Relaxed structures from a DFT study of the etch step (*Si)3SiBr + H(g) → Si-H-Si, with the radical bridging the two atoms whose bond has parted (H• breaking the Si-Si back bond) on Si(111), with one Br on each top Si atom

They can include metastable forms and reference structures, such as a clean host or a free molecule. Learned potentials proposed many of the starting structures, and made any amorphous part.

A slab (Br9H10Si54, net moment 1 μB), relaxed in r2SCAN+rVV10 with the first 27 atoms held:
73
Lattice="11.531 0 0 -5.7655 9.9861 0 0 0 25" pbc="T T F"
H 1.922 1.11 6
H 5.765 1.11 6
H 9.609 1.11 6
H 0 4.438 6
H 3.844 4.438 6
H 7.687 4.438 6
H -1.922 7.767 6
H 1.922 7.767 6
H 5.766 7.767 6
Si 1.922 1.11 7.496
Si 5.765 1.11 7.496
Si 9.609 1.11 7.496
Si 0 4.438 7.496
Si 3.844 4.438 7.496
Si 7.687 4.438 7.496
Si -1.922 7.767 7.496
Si 1.922 7.767 7.496
Si 5.766 7.767 7.496
Si 0 0 8.28
Si 3.844 0 8.28
Si 7.687 0 8.28
Si -1.922 3.329 8.28
Si 1.922 3.329 8.28
Si 5.766 3.329 8.28
Si -3.844 6.657 8.28
Si 0 6.657 8.28
Si 3.844 6.657 8.28
Si 0 0 10.629
Si 3.844 0.001 10.629
Si 7.688 0.001 10.63
Si -1.921 3.329 10.63
Si 1.923 3.329 10.629
Si 5.766 3.33 10.629
Si -3.843 6.658 10.63
Si 0 6.658 10.628
Si 3.844 6.659 10.628
Si 0.001 2.22 11.415
Si 3.844 2.22 11.416
Si 7.688 2.22 11.417
Si -1.92 5.548 11.416
Si 1.923 5.549 11.414
Si 5.766 5.548 11.416
Si -3.844 8.877 11.417
Si 0.001 8.877 11.416
Si 3.845 8.878 11.416
Si 0.001 2.218 13.771
Si 3.844 2.22 13.772
Si 7.687 2.22 13.773
Si -1.923 5.549 13.772
Si 1.923 5.548 13.768
Si 5.765 5.55 13.773
Si -3.844 8.877 13.773
Si 0.001 8.879 13.772
Si 3.844 8.877 13.772
Si 1.924 1.11 14.541
Si 5.765 1.11 14.542
Si 9.609 1.11 14.54
Si 0 4.437 14.535
Si 3.844 4.439 14.54
Si 7.687 4.44 14.541
Si -1.921 7.768 14.541
Si 1.922 7.767 14.538
Si 5.766 7.768 14.542
Br 1.922 1.109 16.767
Br 5.774 1.11 16.768
Br 9.615 1.113 16.766
Br 0.002 4.442 16.764
Br 3.841 4.441 16.768
Br 7.689 4.438 16.768
Br -1.917 7.766 16.768
Br 1.927 7.761 16.767
Br 5.77 7.769 16.768
H 1.924 5.525 18.768

A slab (Br9H10Si54), relaxed in r2SCAN+rVV10 with the first 27 atoms held:
73
Lattice="11.531 0 0 -5.7655 9.9861 0 0 0 25" pbc="T T F"
H 1.922 1.11 6
H 5.765 1.11 6
H 9.609 1.11 6
H 0 4.438 6
H 3.844 4.438 6
H 7.687 4.438 6
H -1.922 7.767 6
H 1.922 7.767 6
H 5.766 7.767 6
Si 1.922 1.11 7.496
Si 5.765 1.11 7.496
Si 9.609 1.11 7.496
Si 0 4.438 7.496
Si 3.844 4.438 7.496
Si 7.687 4.438 7.496
Si -1.922 7.767 7.496
Si 1.922 7.767 7.496
Si 5.766 7.767 7.496
Si 0 0 8.28
Si 3.844 0 8.28
Si 7.687 0 8.28
Si -1.922 3.329 8.28
Si 1.922 3.329 8.28
Si 5.766 3.329 8.28
Si -3.844 6.657 8.28
Si 0 6.657 8.28
Si 3.844 6.657 8.28
Si 0 0.005 10.629
Si 7.689 0.002 10.628
Si -1.917 3.329 10.63
Si 1.927 3.333 10.63
Si 5.774 3.339 10.626
Si 7.673 6.646 10.633
Si 0.002 6.656 10.628
Si 3.856 6.658 10.629
Si -1.923 9.981 10.626
Si 0.007 2.225 11.423
Si 3.857 2.223 11.402
Si 7.689 2.221 11.418
Si -1.929 5.551 11.413
Si 1.933 5.557 11.41
Si -3.85 8.868 11.408
Si -0.001 8.877 11.413
Si 3.845 8.878 11.416
Si 5.75 5.539 11.48
Si 3.873 2.17 13.741
Si 0.03 2.239 13.781
Si 7.701 2.215 13.773
Si -1.978 5.535 13.762
Si 5.619 5.451 13.846
Si 1.891 5.594 13.754
Si -3.88 8.821 13.756
Si -0.023 8.868 13.765
Si 3.84 8.89 13.77
Si 1.929 1.063 14.519
Si 5.781 1.096 14.535
Si 9.634 1.125 14.544
Si 7.619 4.435 14.548
Si -0.033 4.475 14.531
Si 5.711 7.71 14.549
Si -1.947 7.751 14.539
Si 1.907 7.795 14.533
Si 3.444 4.229 14.873
H 2.288 3.51 15.525
Br 1.982 1.086 16.746
Br 5.781 1.145 16.759
Br 9.636 1.128 16.768
Br 7.841 4.444 16.761
Br 0.007 4.51 16.76
Br -1.89 7.791 16.761
Br 1.95 7.781 16.757
Br 5.852 7.914 16.757
Br 4.3 4.736 16.892

A slab (Br9H10Si54), relaxed in r2SCAN+rVV10 with the first 27 atoms held:
73
Lattice="11.531 0 0 -5.7655 9.9861 0 0 0 22.5" pbc="T T F"
H 1.922 1.11 6
H 5.765 1.11 6
H 9.609 1.11 6
H 0 4.438 6
H 3.844 4.438 6
H 7.687 4.438 6
H -1.922 7.767 6
H 1.922 7.767 6
H 5.766 7.767 6
Si 1.922 1.11 7.496
Si 5.765 1.11 7.496
Si 9.609 1.11 7.496
Si 0 4.438 7.496
Si 3.844 4.438 7.496
Si 7.687 4.438 7.496
Si -1.922 7.767 7.496
Si 1.922 7.767 7.496
Si 5.766 7.767 7.496
Si 0 0 8.28
Si 3.844 0 8.28
Si 7.687 0 8.28
Si -1.922 3.329 8.28
Si 1.922 3.329 8.28
Si 5.766 3.329 8.28
Si -3.844 6.657 8.28
Si 0 6.657 8.28
Si 3.844 6.657 8.28
Si 0.005 0.005 10.629
Si 7.693 0.005 10.627
Si -1.919 3.334 10.63
Si 1.917 3.338 10.631
Si 5.772 3.341 10.633
Si -3.841 6.664 10.632
Si 0.008 6.655 10.632
Si 3.848 6.671 10.631
Si -1.911 9.97 10.613
Si 3.847 2.197 11.343
Si 0.004 2.222 11.412
Si 7.692 2.225 11.41
Si 1.94 5.548 11.415
Si -1.916 5.551 11.416
Si 5.767 5.558 11.411
Si -3.835 8.885 11.408
Si 0.015 8.876 11.405
Si 3.854 8.889 11.409
Si 3.817 1.848 13.638
Si -0.011 2.232 13.765
Si 7.68 2.242 13.763
Si -1.906 5.559 13.773
Si 1.883 5.603 13.772
Si 5.841 5.631 13.764
Si -3.827 8.884 13.758
Si 0.011 8.871 13.756
Si 3.847 8.896 13.761
H 3.905 3.359 14.191
Si 5.808 1.071 14.538
Si 9.6 1.125 14.528
Si 7.709 4.451 14.55
Si -1.91 7.777 14.538
Si 1.923 7.801 14.534
Si 5.784 7.818 14.524
Si 1.866 1.073 14.553
Si 0.008 4.439 14.553
Si 3.883 4.879 14.69
Br 9.615 1.129 16.757
Br 1.956 1.156 16.772
Br 5.738 1.166 16.757
Br 0.017 4.455 16.778
Br 7.698 4.459 16.775
Br -1.904 7.791 16.765
Br 1.915 7.82 16.761
Br 5.803 7.824 16.752
Br 3.855 4.578 16.865

A slab (Br9H10Si54, net moment 1 μB), relaxed in r2SCAN+rVV10 with the first 27 atoms held:
73
Lattice="11.531 0 0 -5.7655 9.9861 0 0 0 22.5" pbc="T T F"
H 1.922 1.11 6
H 5.765 1.11 6
H 9.609 1.11 6
H 0 4.438 6
H 3.844 4.438 6
H 7.687 4.438 6
H -1.922 7.767 6
H 1.922 7.767 6
H 5.766 7.767 6
Si 1.922 1.11 7.496
Si 5.765 1.11 7.496
Si 9.609 1.11 7.496
Si 0 4.438 7.496
Si 3.844 4.438 7.496
Si 7.687 4.438 7.496
Si -1.922 7.767 7.496
Si 1.922 7.767 7.496
Si 5.766 7.767 7.496
Si 0 0 8.28
Si 3.844 0 8.28
Si 7.687 0 8.28
Si -1.922 3.329 8.28
Si 1.922 3.329 8.28
Si 5.766 3.329 8.28
Si -3.844 6.657 8.28
Si 0 6.657 8.28
Si 3.844 6.657 8.28
Si 3.856 0.001 10.639
Si -1.91 3.323 10.629
Si 1.941 3.307 10.629
Si 5.783 3.32 10.634
Si -3.838 6.647 10.639
Si 0.006 6.654 10.614
Si 3.871 6.651 10.628
Si -5.753 9.978 10.629
Si 1.933 9.979 10.629
Si 1.932 5.542 11.339
Si 0.014 2.211 11.413
Si 3.868 2.222 11.445
Si 7.706 2.209 11.415
Si -1.905 5.54 11.412
Si 5.775 5.526 11.445
Si -3.831 8.869 11.422
Si 0.015 8.866 11.411
Si 3.859 8.87 11.413
Si 1.552 5.761 13.591
Si 0.017 2.207 13.767
Si 3.869 2.192 13.811
Si 7.702 2.211 13.768
Si -1.936 5.548 13.765
Si 5.803 5.544 13.811
Si -3.833 8.872 13.78
Si -0.006 8.888 13.764
Si 3.861 8.868 13.768
Si 5.792 1.092 14.536
Si 9.628 1.099 14.531
Si -0.06 4.418 14.533
Si 7.715 4.425 14.537
H 2.815 5.034 14.525
Si -1.907 7.759 14.545
Si 1.909 7.828 14.535
Si 1.934 1.102 14.562
Si 5.779 7.763 14.562
Si 4.135 4.272 14.829
Br 0.166 4.413 16.745
Br 2.03 7.635 16.747
Br 5.878 0.987 16.761
Br 1.975 1.08 16.787
Br 9.67 1.076 16.758
Br 7.847 4.407 16.762
Br -1.863 7.736 16.771
Br 5.819 7.734 16.787
Br 4.195 4.232 17.036
